Relaxed structures from a DFT study of an O vacancy near the interface of amorphous Al2O3 on amorphous InGaZnO4

They can include metastable forms and reference structures, such as a clean host or a free molecule. Learned potentials proposed many of the starting structures, and made any amorphous part.

A periodic cell (Al52Ga20In20O157Zn20, charge +1, net moment 1 μB), relaxed in r2SCAN:
269
Lattice="11 0 0 0 11 0 0 0 25.6374" pbc="T T T"
O 7.594 9.52 0.249
O 0.294 9.944 0.248
Ga 8.274 3.762 0.33
In 2.568 3.972 0.494
Zn 6.894 0.291 0.595
O 5.71 7.195 0.647
Zn 3.614 0.539 0.686
Ga 5.694 5.316 1.116
O 8.966 5.34 1.081
In 3.582 7.524 1.081
O 1.398 7.728 1.129
In 9.423 9.11 1.119
O 5.907 3.263 1.196
In 10.95 6.16 1.163
O 3.838 5.406 1.325
O 3.367 9.763 1.528
O 3.109 2.227 1.594
O 9.04 2.664 1.63
Zn 10.941 2.901 1.659
O 0.413 0.988 1.763
Zn 1.499 9.647 1.849
O 5.652 0.326 2.136
O 0.911 4.473 2.173
Ga 5.812 2.088 2.565
O 9.692 7.521 2.567
O 8.859 10.512 2.641
O 6.406 5.571 2.905
Zn 8.469 5.779 2.95
O 4.361 7.719 3.105
Ga 10.437 0.296 3.151
Ga 2.889 1.994 3.379
In 4.419 9.9 3.37
Zn 8.797 2.797 3.542
O 0.478 9.713 3.532
O 1.12 6.709 3.728
O 7.122 1.916 3.878
O 4.619 2.656 3.89
Ga 1.37 4.847 3.945
O 2.983 0.303 4.031
Zn 5.033 4.667 4.045
Ga 10.8 7.967 3.999
O 1.686 2.956 4.324
O 9.255 4.499 4.256
Zn 2.933 7.127 4.286
In 6.098 7.343 4.32
O 6.165 9.421 4.378
In 7.612 10.89 4.439
O 10.047 1.451 4.506
O 3.226 5.176 4.567
Zn 1.733 10.203 5.016
O 7.973 6.923 5.078
O 3.071 8.827 5.187
Ga 5.731 2.291 5.508
Zn 0.052 2.801 5.572
O 6.187 4.104 5.562
O 0.783 4.759 5.814
O 10.732 8.057 5.812
O 8.918 10.084 5.843
In 8.201 4.969 5.963
O 6.606 0.815 6.146
O 5.185 6.773 6.181
In 2.756 3.881 6.257
O 4.118 2.184 6.561
Zn 0.271 6.374 6.65
In 8.738 8.176 6.741
O 0.983 10.622 6.759
In 3.963 8.233 6.95
In 9.928 0.404 7.059
O 1.416 2.408 7.081
O 9.648 2.534 7.1
Zn 2.735 0.817 7.243
O 9.424 6.178 7.384
Zn 5.598 5.344 7.508
O 1.813 7.414 7.549
O 4.102 10.304 7.641
Ga 0.886 9.028 7.737
O 7.389 4.432 7.841
O 3.9 4.461 7.923
O 7.021 8.71 7.928
In 6.287 10.763 7.935
O 8.324 0.345 8.503
In 7.975 2.531 8.524
Ga 4.383 2.734 8.454
O 10.194 8.841 8.476
O 5.978 1.823 8.736
In 0.188 3.019 8.669
Zn 8.564 5.497 9.039
O 4.175 7.936 9.039
O 10.836 0.96 9.185
O 3.114 1.532 9.202
O 1.89 9.603 9.279
Zn 2.275 7.106 9.433
Ga 3.765 9.708 9.503
O 5.998 5.855 9.55
O 9.45 3.798 9.661
In 6.327 7.9 9.707
Zn 1.522 0.383 9.854
O 5.546 10.165 10.004
O 1.458 3.745 10.107
Ga 10.137 7.956 10.112
In 9.29 0.273 10.425
O 4.603 3.339 10.405
O 8.565 6.961 10.35
O 0.588 6.913 10.513
O 7.885 1.808 10.713
Zn 5.935 1.761 10.754
Ga 4.866 5.116 10.769
Ga 2.851 2.689 10.886
O 3.16 6.142 10.858
O 9.784 9.459 11.287
O 2.065 1.11 11.528
O 3.332 9.274 11.576
In 9.127 3.175 11.692
In 1.326 5.165 11.686
O 5.729 8.061 11.784
Zn 5.114 10.244 11.972
Ga 4.034 7.242 12.134
Zn 8.685 6.083 12.175
O 5.091 1.142 12.326
O 10.2 1.345 12.303
O 2.688 3.666 12.472
O 7.695 4.476 12.47
O 10.372 4.715 12.5
O 4.992 5.646 12.547
Ga 2.075 9.235 12.941
Ga 1.03 1.365 12.953
Ga 9.701 9.097 13.104
O 8.394 7.766 13.192
Ga 6.623 8.087 13.397
O 0.387 8.316 13.355
O 2.924 7.649 13.544
Zn 4.076 4.262 13.685
O 6.205 9.919 13.687
O 7.66 2.018 13.797
O 1.564 10.762 13.869
Ga 5.845 1.551 13.969
O 1.311 5.419 14.005
Al 7.37 3.938 14.14
O 0.551 2.559 14.252
Al 10.719 4.492 14.324
O 5.647 3.381 14.388
In 9.508 1.457 14.504
Al 0.603 6.996 14.506
O 9.551 10.321 14.458
O 9.158 3.696 14.892
O 10.055 6.232 14.873
O 5.476 7.784 14.902
O 7.178 5.608 15.022
Al 5.208 9.664 15.094
O 3.447 9.477 15.182
Al 3.444 7.573 15.322
O 3.968 5.812 15.36
Al 2.026 10.506 15.648
O 2.849 3.557 15.7
Al 2.127 5.215 15.734
O 1.747 7.052 15.848
Al 8.587 6.403 15.895
Al 1.232 2.571 16.022
Al 5.705 6.148 15.974
O 0.418 4.276 16.13
O 2.2 1.108 16.238
O 8.746 8.193 16.195
Al 9.707 9.717 16.152
O 0.495 9.782 16.351
O 10.434 1.857 16.487
Al 9.641 3.513 16.723
O 5.688 9.678 16.769
O 8.275 10.541 16.866
Al 3.971 3.804 17.067
O 5.558 4.631 17.105
O 8.735 5.081 17.139
Al 7.311 8.913 17.134
O 7.877 2.66 17.19
O 6.8 6.995 17.221
O 3.908 7.677 17.215
O 2.818 10.226 17.619
Al 7.182 4.208 17.674
O 2.606 5.133 17.682
Al 7.897 1.005 17.835
Al 4.284 9.294 17.823
O 4.195 2.334 17.984
O 1.472 2.654 18.003
Al 2.62 1.142 18.094
Al 1.02 9.645 18.095
Al 2.717 6.87 18.261
O 10.212 3.53 18.509
O 1.401 7.99 18.52
O 6.386 0.584 18.641
Al 1.101 4.339 18.586
Al 10.86 1.835 18.712
O 0.122 5.794 18.742
O 10.254 9.209 18.652
O 0.934 0.292 18.798
O 9.316 0.914 18.901
O 7.154 8.814 18.881
Al 7.259 6.983 19.044
Al 9.426 5.098 19.202
Al 10.722 7.497 19.234
O 7.47 4.796 19.305
O 8.988 6.874 19.265
Al 5.098 1.642 19.447
O 4.643 9.354 19.595
O 3.388 0.916 19.779
Al 9.447 10.359 19.751
O 3.47 6.753 19.861
Al 6.413 10.122 19.917
O 5.999 6.524 20.23
O 1.872 4.309 20.276
O 6.015 2.893 20.419
O 0.49 1.969 20.452
Al 0.992 0.241 20.73
Al 6.186 4.734 20.75
Al 4.873 7.828 20.737
O 7.992 10.47 20.688
O 2.103 9.81 20.804
O 5.531 0.465 20.902
O 9.802 4.781 20.922
Al 3.781 10.546 20.916
Al 2.953 5.538 21.02
O 0.148 7.499 20.957
O 10.488 10.395 21.117
Al 1.325 3.076 21.47
O 6.223 8.886 21.479
O 4.396 4.658 21.572
Al 6.615 1.747 21.818
Al 0.072 5.843 21.826
Al 1.678 8.225 21.764
O 3.629 8.266 21.98
O 1.848 6.323 22.142
O 8.284 2.413 22.241
Al 7.599 9.712 22.229
O 7.212 4.956 22.263
Al 8.887 4.263 22.381
O 1.04 0.524 22.532
O 2.732 2.527 22.463
O 0.456 4.036 22.635
O 3.855 10.967 22.734
Al 4.166 3.48 22.899
Al 10.636 10.299 22.906
O 9.076 9.133 23.023
O 6.964 0.186 23.06
O 5.643 2.539 23.096
O 9.791 6.007 23.078
Al 2.497 0.931 23.32
O 0.783 8.894 23.269
O 5.043 6.472 23.542
Al 4.152 7.932 23.626
Al 6.595 5.802 23.713
Al 5.325 10.86 23.728
Al 9.281 7.513 23.79
Al 8.726 1.787 23.865
O 10.019 0.586 24.182
O 9.323 3.598 24.196
O 7.583 7.212 24.208
Al 0.106 3.966 24.338
O 5.365 9.156 24.256
O 4.06 3.557 24.667
O 2.831 8.047 24.747
O 2.173 0.586 24.974
Al 5.723 2.731 24.997
Al 1.056 8.419 25.02
O 5.174 0.903 25.147
O 6.682 4.63 25.078
O 7.51 2.003 25.162
O 1.001 5.187 25.208
O 10.27 7.704 25.25
Al 6.568 8.264 25.229
O 0.577 2.611 25.361
Al 0.471 0.777 25.53

A periodic cell (Al52Ga20In20O157Zn20, charge +1, net moment 1 μB), relaxed in r2SCAN:
269
Lattice="11 0 0 0 11 0 0 0 25.6374" pbc="T T T"
O 7.562 9.495 0.226
O 0.274 9.924 0.23
Ga 8.289 3.758 0.309
In 2.562 3.964 0.493
Zn 6.922 0.268 0.66
Zn 3.537 0.554 0.674
O 5.697 7.198 0.66
Ga 5.684 5.312 1.083
O 8.959 5.334 1.092
In 3.571 7.526 1.073
O 1.384 7.725 1.13
In 9.401 9.098 1.058
O 5.827 3.236 1.171
In 10.938 6.15 1.164
O 3.829 5.399 1.319
O 3.076 2.215 1.641
O 9.069 2.67 1.611
Zn 10.975 2.904 1.632
O 3.336 9.821 1.588
O 0.398 0.979 1.736
Zn 1.458 9.649 1.835
O 0.918 4.483 2.184
O 5.819 0.292 2.344
O 9.638 7.547 2.544
O 8.798 10.597 2.486
Ga 5.789 2.123 2.567
O 6.392 5.568 2.872
Zn 8.443 5.816 2.949
Ga 10.371 0.313 3.092
O 4.298 7.714 3.093
Ga 2.844 2.033 3.436
Zn 8.841 2.885 3.51
O 0.403 9.736 3.501
In 4.276 9.894 3.477
O 1.052 6.731 3.723
O 7.147 2.093 3.827
O 4.596 2.693 3.894
Zn 4.992 4.701 3.979
Ga 1.343 4.888 3.972
Ga 10.727 7.992 3.981
In 7.381 10.923 4.14
O 2.909 0.37 4.163
O 9.34 4.558 4.267
Zn 2.87 7.142 4.272
In 6.027 7.336 4.306
O 1.642 3.023 4.364
O 10.1 1.474 4.498
O 6.017 9.405 4.48
O 3.213 5.21 4.571
O 7.923 6.919 5.023
Zn 1.601 10.198 5.038
O 2.966 8.85 5.144
Ga 5.743 2.426 5.492
O 6.175 4.242 5.543
O 8.754 10.063 5.51
Zn 0.119 2.962 5.643
O 10.657 8.14 5.786
O 0.854 4.911 5.907
O 6.639 0.917 5.972
In 8.26 5.01 5.965
O 5.084 6.842 6.164
In 2.808 4.048 6.368
In 9.767 0.546 6.499
O 4.166 2.326 6.585
In 8.665 8.245 6.615
Zn 0.299 6.546 6.731
O 0.829 10.756 6.739
In 3.883 8.311 6.941
O 9.741 2.627 7.047
Zn 2.755 0.934 7.085
O 1.513 2.517 7.152
O 4.176 10.423 7.331
Zn 5.643 5.397 7.405
O 9.408 6.312 7.393
O 1.752 7.693 7.626
In 6.374 10.839 7.695
O 7.432 4.442 7.814
O 7.052 8.834 7.86
Ga 0.812 9.297 7.898
O 3.994 4.503 8.04
O 8.451 0.422 8.186
In 8.091 2.563 8.519
Ga 4.424 2.712 8.533
O 6.084 1.867 8.664
O 10.128 9.056 8.653
In 0.258 3.027 8.751
Zn 8.553 5.536 9.022
O 3.319 1.2 9.144
O 4.204 8.343 9.052
Ga 3.881 10.251 9.224
O 5.95 6.093 9.335
O 1.968 9.789 9.344
O 10.944 1.141 9.592
O 9.476 3.832 9.639
Zn 2.304 7.667 9.598
In 6.291 8.139 9.684
O 5.66 10.411 9.925
O 1.681 3.814 10.039
Zn 1.637 0.52 10.136
In 9.351 10.957 10.05
Ga 10.014 7.914 10.156
O 8.358 7.05 10.264
O 4.588 3.386 10.386
Ga 4.745 5.247 10.411
O 0.555 6.992 10.42
Zn 6.119 1.358 10.604
O 8.078 1.57 10.612
O 3.231 6.39 10.761
Ga 2.934 2.938 11.165
O 9.775 9.374 11.347
In 1.361 5.362 11.504
O 2.201 1.37 11.744
In 9.251 2.974 11.668
O 3.376 9.295 11.841
O 5.889 8.393 11.95
Zn 7.551 6.215 11.959
Ga 4.207 7.44 12.05
O 5.405 5.854 12.121
Zn 5.048 10.285 12.216
O 5.228 1.197 12.286
O 10.785 4.249 12.302
O 7.961 4.434 12.42
O 2.858 4.192 12.495
O 10.172 1.269 12.71
Ga 0.986 1.27 13.097
Ga 9.796 8.855 13.123
O 8.32 7.661 13.225
Ga 2.273 9.094 13.328
Zn 4.359 4.725 13.509
O 0.529 8.14 13.464
O 3.18 7.34 13.557
Ga 6.699 8.347 13.738
Ga 5.94 1.885 13.82
O 7.793 2.141 13.87
O 1.452 10.708 13.926
Al 0.001 4.076 14.021
O 6.319 10.116 13.983
Al 7.698 4.005 14.119
O 5.831 3.678 14.184
O 0.913 2.606 14.338
O 1.087 5.428 14.286
O 9.519 9.939 14.563
In 9.348 1.06 14.756
O 9.441 3.912 14.863
Al 0.676 7.033 14.852
O 7.392 5.545 15.077
O 3.133 9.265 15.091
O 5.701 7.613 15.211
O 4.069 5.703 15.314
Al 3.669 7.545 15.349
Al 6.294 10.822 15.57
O 10.152 7.225 15.683
Al 1.947 10.432 15.675
O 2.913 3.466 15.81
Al 2.191 5.107 15.813
Al 5.774 5.771 15.857
O 1.992 6.936 16.04
Al 1.314 2.511 16.116
Al 8.539 6.506 16.133
Al 9.8 9.001 16.078
O 7.834 0.304 16.223
O 2.209 1.013 16.297
O 8.134 8.332 16.286
O 10.469 1.876 16.417
O 0.464 9.643 16.367
O 0.588 4.246 16.509
Al 9.764 3.575 16.704
O 5.511 9.803 16.75
O 5.587 4.354 17.023
Al 6.498 8.278 16.951
O 7.958 2.819 17.194
Al 3.97 3.681 17.183
O 8.884 5.13 17.232
O 6.763 6.495 17.34
O 4.074 7.682 17.29
Al 7.235 4.337 17.673
O 2.714 10.168 17.664
Al 7.831 1.167 17.774
O 2.739 5.059 17.762
Al 4.192 9.342 17.851
O 4.175 2.188 18.044
O 1.476 2.517 18.1
Al 0.969 9.57 18.09
Al 2.589 1.052 18.154
Al 2.733 6.846 18.182
Al 1.069 4.284 18.456
O 10.168 9.085 18.534
O 6.39 0.572 18.621
O 10.207 3.457 18.558
O 1.392 7.939 18.556
O 9.269 0.801 18.744
Al 10.833 1.777 18.746
O 6.753 8.568 18.714
O 0.12 5.746 18.808
O 0.833 0.183 18.851
Al 9.441 5.046 19.219
Al 7.219 6.846 19.162
O 8.954 6.847 19.323
Al 10.708 7.427 19.253
O 7.458 4.767 19.363
Al 5.072 1.563 19.495
O 4.533 9.36 19.624
Al 9.449 10.284 19.652
O 3.444 6.726 19.842
Al 6.347 10.01 19.815
O 3.328 0.849 19.856
O 1.845 4.242 20.238
O 5.939 6.421 20.324
O 0.415 1.891 20.497
O 5.979 2.831 20.458
O 7.963 10.216 20.519
Al 0.946 0.173 20.747
Al 4.808 7.767 20.703
Al 6.141 4.655 20.793
O 2.049 9.745 20.846
O 5.542 0.386 20.886
O 9.768 4.732 20.946
Al 2.916 5.475 20.964
O 0.094 7.47 20.981
Al 3.736 10.463 20.956
O 10.415 10.348 21.085
Al 1.295 3.04 21.43
O 6.17 8.802 21.441
O 4.346 4.593 21.591
Al 6.581 1.682 21.827
Al 0.05 5.791 21.817
Al 1.645 8.16 21.76
O 3.599 8.225 21.983
O 1.827 6.273 22.106
Al 7.561 9.63 22.143
O 8.25 2.358 22.248
O 7.176 4.883 22.3
Al 8.856 4.212 22.389
O 2.681 2.46 22.456
O 0.988 0.428 22.553
O 0.456 4.001 22.624
O 3.845 10.931 22.758
Al 4.115 3.403 22.898
Al 10.582 10.228 22.882
O 6.96 0.118 23.011
O 9.03 9.082 22.995
O 5.591 2.438 23.12
O 9.784 5.951 23.098
Al 2.453 0.872 23.302
O 0.734 8.825 23.267
O 5.009 6.428 23.606
Al 4.134 7.9 23.619
Al 6.569 5.768 23.72
Al 5.326 10.83 23.744
Al 9.267 7.47 23.773
Al 8.697 1.74 23.869
O 9.98 0.538 24.187
O 9.309 3.556 24.193
O 7.568 7.172 24.202
O 5.35 9.121 24.239
Al 0.096 3.954 24.319
O 4.03 3.493 24.67
O 2.82 8.055 24.755
O 2.14 0.564 24.966
Al 5.693 2.67 25.011
Al 1.036 8.396 25.01
O 6.682 4.613 25.099
O 5.181 0.827 25.221
O 7.49 1.972 25.174
O 0.986 5.167 25.211
O 10.249 7.675 25.243
Al 6.549 8.234 25.206
O 0.567 2.593 25.339
Al 0.431 0.758 25.497

A periodic cell (Al52Ga20In20O157Zn20, charge +1, net moment 1 μB), relaxed in r2SCAN:
269
Lattice="11 0 0 0 11 0 0 0 25.6374" pbc="T T T"
O 7.583 9.497 0.213
O 0.286 9.93 0.243
Ga 8.303 3.756 0.308
In 2.58 3.95 0.49
Zn 6.944 0.268 0.654
Zn 3.565 0.533 0.661
O 5.712 7.2 0.661
Ga 5.698 5.309 1.079
O 8.976 5.329 1.096
In 3.58 7.514 1.077
O 1.393 7.728 1.139
In 9.414 9.093 1.054
O 5.854 3.232 1.166
In 10.954 6.151 1.177
O 3.844 5.388 1.313
O 3.095 2.196 1.625
O 9.081 2.659 1.604
Zn 10.983 2.896 1.639
O 3.348 9.807 1.582
O 0.421 0.976 1.746
Zn 1.47 9.647 1.848
O 0.931 4.468 2.183
O 5.82 0.274 2.326
O 9.634 7.546 2.543
O 8.803 10.597 2.47
Ga 5.789 2.106 2.554
O 6.39 5.554 2.873
Zn 8.444 5.81 2.952
Ga 10.376 0.304 3.085
O 4.291 7.691 3.096
Ga 2.837 2.006 3.416
Zn 8.829 2.87 3.5
O 0.397 9.723 3.504
In 4.282 9.872 3.472
O 1.027 6.708 3.714
O 7.146 2.064 3.815
O 4.587 2.667 3.875
Zn 4.979 4.677 3.971
Ga 1.334 4.863 3.969
Ga 10.717 7.982 3.987
O 2.902 0.339 4.137
In 7.38 10.898 4.122
O 9.324 4.536 4.265
Zn 2.847 7.119 4.251
In 6.016 7.306 4.313
O 1.644 2.992 4.362
O 10.095 1.456 4.493
O 6.02 9.376 4.468
O 3.199 5.19 4.565
O 7.918 6.893 5.014
Zn 1.604 10.182 5.032
O 2.952 8.819 5.138
Ga 5.709 2.385 5.479
O 6.151 4.195 5.529
O 8.752 10.028 5.49
Zn 0.091 2.937 5.633
O 10.653 8.11 5.797
O 6.597 0.868 5.942
O 0.829 4.87 5.886
In 8.219 4.976 5.953
O 5.093 6.802 6.181
In 2.777 3.989 6.342
In 9.758 0.515 6.482
O 4.123 2.26 6.558
In 8.654 8.214 6.614
Zn 0.266 6.488 6.725
O 0.817 10.711 6.735
In 3.849 8.248 6.935
O 9.701 2.595 7.032
Zn 2.707 0.882 7.092
O 1.466 2.477 7.149
O 4.151 10.355 7.335
Zn 5.605 5.353 7.439
O 9.38 6.267 7.385
O 1.731 7.618 7.614
In 6.324 10.783 7.66
O 7.386 4.414 7.803
O 7.031 8.788 7.855
Ga 0.785 9.221 7.863
O 3.958 4.442 8.007
O 8.402 0.379 8.137
In 8.048 2.521 8.48
Ga 4.377 2.658 8.505
O 6.042 1.812 8.622
O 10.092 9 8.619
In 0.22 3.007 8.758
Zn 8.526 5.484 9.013
O 4.172 8.264 9.04
O 3.277 1.137 9.114
Ga 3.837 10.17 9.23
O 1.926 9.716 9.321
O 5.905 6 9.411
O 10.877 1.11 9.582
O 9.41 3.78 9.62
Zn 2.269 7.556 9.588
In 6.257 8.058 9.655
O 5.619 10.343 9.931
O 1.655 3.829 10
In 9.292 10.888 9.981
Zn 1.574 0.454 10.077
Ga 9.978 7.857 10.132
O 8.317 6.995 10.253
O 4.549 3.296 10.367
O 0.501 6.91 10.389
Ga 4.701 5.152 10.5
Zn 6.056 1.338 10.555
O 8.022 1.498 10.585
O 3.21 6.331 10.787
Ga 2.856 2.895 11.119
O 9.693 9.331 11.293
In 9.193 2.867 11.635
In 1.265 5.309 11.58
O 2.126 1.319 11.674
O 3.397 9.258 11.78
Zn 7.498 6.182 11.952
O 5.895 8.282 11.953
Ga 4.195 7.367 12.051
Zn 5.088 10.202 12.107
O 5.359 5.721 12.225
O 5.248 1.11 12.261
O 10.825 3.876 12.251
O 7.907 4.385 12.424
O 2.856 4.122 12.459
O 10.091 1.155 12.765
Ga 0.933 1.248 13.048
Ga 9.78 8.876 13.081
O 8.331 7.616 13.234
Ga 2.309 9.133 13.286
O 0.546 8.264 13.366
Zn 4.243 4.635 13.614
O 3.193 7.355 13.55
O 0.854 5.577 13.716
Ga 6.707 8.311 13.74
Ga 5.923 1.696 13.825
O 1.506 10.733 13.901
O 7.702 2.213 13.959
Al 0.087 4.044 14.014
O 6.396 10.095 13.978
Al 7.879 4.008 14.129
O 0.977 2.556 14.299
O 9.506 9.928 14.545
O 5.254 3.204 14.616
Al 0.69 7.012 14.621
In 9.363 1.061 14.778
O 9.496 3.905 14.834
O 7.351 5.466 15.055
O 3.171 9.283 15.07
O 5.751 7.614 15.244
Al 3.634 7.546 15.335
O 4.109 5.713 15.361
O 10.196 7.218 15.53
Al 1.978 10.45 15.642
Al 6.356 10.773 15.585
O 1.955 6.885 15.815
O 2.937 3.513 15.855
Al 5.784 5.821 15.946
Al 8.618 6.488 16.002
Al 9.865 8.968 16.008
Al 1.363 2.565 16.068
Al 2.328 5.143 16.112
O 7.896 0.306 16.219
O 2.237 1.049 16.233
O 0.606 4.317 16.157
Al 4.556 3.1 16.328
O 8.21 8.275 16.295
O 0.483 9.673 16.349
O 10.523 1.919 16.429
Al 9.856 3.64 16.677
O 5.575 9.772 16.772
O 5.691 4.302 16.972
Al 6.584 8.274 16.977
O 8.049 2.847 17.195
O 8.931 5.183 17.177
O 3.996 7.697 17.293
O 6.736 6.495 17.384
O 2.746 10.208 17.617
O 4.41 1.95 17.678
Al 7.308 4.365 17.658
Al 7.937 1.192 17.759
Al 4.209 9.357 17.826
O 2.526 5.265 17.872
Al 2.695 1.115 18.036
O 1.553 2.608 18.049
Al 0.989 9.626 18.07
Al 2.757 6.926 18.348
O 10.318 3.538 18.51
O 6.53 0.561 18.611
Al 1.164 4.345 18.642
O 1.41 8.01 18.583
O 10.203 9.126 18.553
O 9.352 0.853 18.749
Al 10.919 1.824 18.679
O 6.823 8.579 18.729
O 0.894 0.237 18.828
O 0.128 5.79 18.872
Al 9.483 5.092 19.247
Al 7.256 6.857 19.184
Al 5.183 1.584 19.344
Al 10.73 7.482 19.29
O 7.524 4.8 19.352
O 8.983 6.884 19.375
O 4.578 9.396 19.604
O 3.448 0.972 19.724
Al 9.492 10.332 19.652
Al 6.409 10.027 19.799
O 3.482 6.782 19.951
O 1.886 4.285 20.344
O 5.972 6.446 20.343
O 6.015 2.858 20.385
O 0.474 1.947 20.456
O 8.013 10.248 20.527
Al 0.972 0.225 20.725
Al 4.853 7.816 20.748
O 5.588 0.423 20.833
Al 6.17 4.673 20.78
O 2.134 9.85 20.845
Al 3.81 10.599 20.883
O 9.82 4.735 20.959
O 0.162 7.514 21.01
Al 2.969 5.513 21.062
O 10.465 10.373 21.08
O 6.212 8.84 21.446
Al 1.315 3.042 21.484
O 4.4 4.605 21.618
Al 6.606 1.709 21.783
Al 0.095 5.82 21.842
Al 1.71 8.223 21.782
O 3.625 8.255 22.018
Al 7.609 9.657 22.142
O 8.277 2.374 22.23
O 1.858 6.308 22.178
O 7.208 4.893 22.292
Al 8.89 4.227 22.393
O 1 0.505 22.536
O 2.718 2.47 22.468
O 0.476 4.011 22.659
O 3.897 10.984 22.718
Al 4.155 3.402 22.902
Al 10.619 10.265 22.879
O 6.994 0.14 22.998
O 9.072 9.1 22.991
O 5.632 2.449 23.098
O 9.801 5.971 23.094
Al 2.484 0.873 23.295
O 0.793 8.895 23.278
O 5.038 6.45 23.609
Al 4.151 7.915 23.643
Al 6.593 5.775 23.713
Al 5.359 10.846 23.726
Al 9.283 7.486 23.771
Al 8.705 1.738 23.853
O 10.002 0.549 24.184
O 9.325 3.56 24.197
O 7.587 7.184 24.198
O 5.365 9.141 24.244
Al 0.109 3.951 24.344
O 4.063 3.492 24.67
O 2.835 8.055 24.772
O 2.16 0.543 24.954
Al 5.722 2.671 25.004
Al 1.054 8.412 25.017
O 6.701 4.618 25.094
O 5.203 0.834 25.206
O 7.509 1.973 25.167
O 1.001 5.165 25.229
O 10.276 7.683 25.232
Al 6.561 8.239 25.204
O 0.596 2.588 25.35
Al 0.455 0.757 25.502
